Crystal record: TaAgAl (Imma)

This crystal was derived from TiCuAl (Imma; itself a constructed crystal) by replacing Ti by Ta, then replacing Cu by Ag.

Method
Our DFT code relaxed the cell in r2SCAN, with our DFT code's soft PAW datasets, plane waves to 500 eV, Gaussian smearing of 0.1 eV. A copy was also relaxed with the hybrid HSE06 (our DFT code), PBEsol (our DFT code) and the machine-learned potential MACE-MPA-0.

Computing times, on virtual CPUs of a shared AMD EPYC server
Method | k-points | One run
r2SCAN (our DFT code) | 11×11×11 | 89 s on 1 CPU
r2SCAN (VASP) | 11×11×11 | not given
PBEsol (our DFT code) | 11×11×11 | 64 s on 1 CPU
r2SCAN (our DFT code, second run) | 11×11×11 | 52 s on 1 CPU
HSE06 (our DFT code) | 9×9×9 | 54 s on 8 CPUs
MACE-MPA-0 | n/a | under 1 s on 1 CPU
One run is the wall time to compute the 6-atom cell from scratch, at fixed geometry with those k-points, plus any analysis of its bands, orbitals and charges, which differs between methods.

HSE06 tends to make a metal's bands too wide and its moments too large, so a GGA is often nearer to measurement. The density of states is a broadened average over interpolated bands, and can be 20% or more from the value at the Fermi level itself.

Structure
{"space_group": "Imma (No. 74)", "abc_angstrom": [5.193, 5.227, 7.187], "angles": [90, 90, 90], "sites": [["Al", "4a", 0, 0, 0], ["Ta", "4e", 0, 0.25, 0.3687], ["Ag", "4d", 0.25, 0.25, 0.75]]}

Properties
Property | r2SCAN | HSE06 | PBEsol | MACE-MPA-0
Formation energy (eV/atom) | −0.007 | −0.002 | −0.023 | 0.028
Volume per atom (Å³) | 16.26 | 16.31 | 16.02 | 16.43
Bulk modulus (GPa) | n/a | n/a | 170 | 150
Density of states at E_F (states/eV per atom) | 0.48 | 0.40 | 0.50 | n/a
Shear modulus (GPa) | n/a | n/a | 91 | 73
Debye temperature from elasticity (K) | n/a | n/a | 380 | 343
Highest phonon at Γ (cm⁻¹) | 474 | 466 | 478 | 409

It has no band gap in r2SCAN, and the states at the Fermi level are mainly Ta d. It has none in HSE06 either. The force field EAM disagrees on the shear modulus, giving 40 GPa.

Stability
At 0 K, r2SCAN finds no imaginary vibration at the zone centre, though MACE-MPA-0 finds a vibration that is very soft or unstable.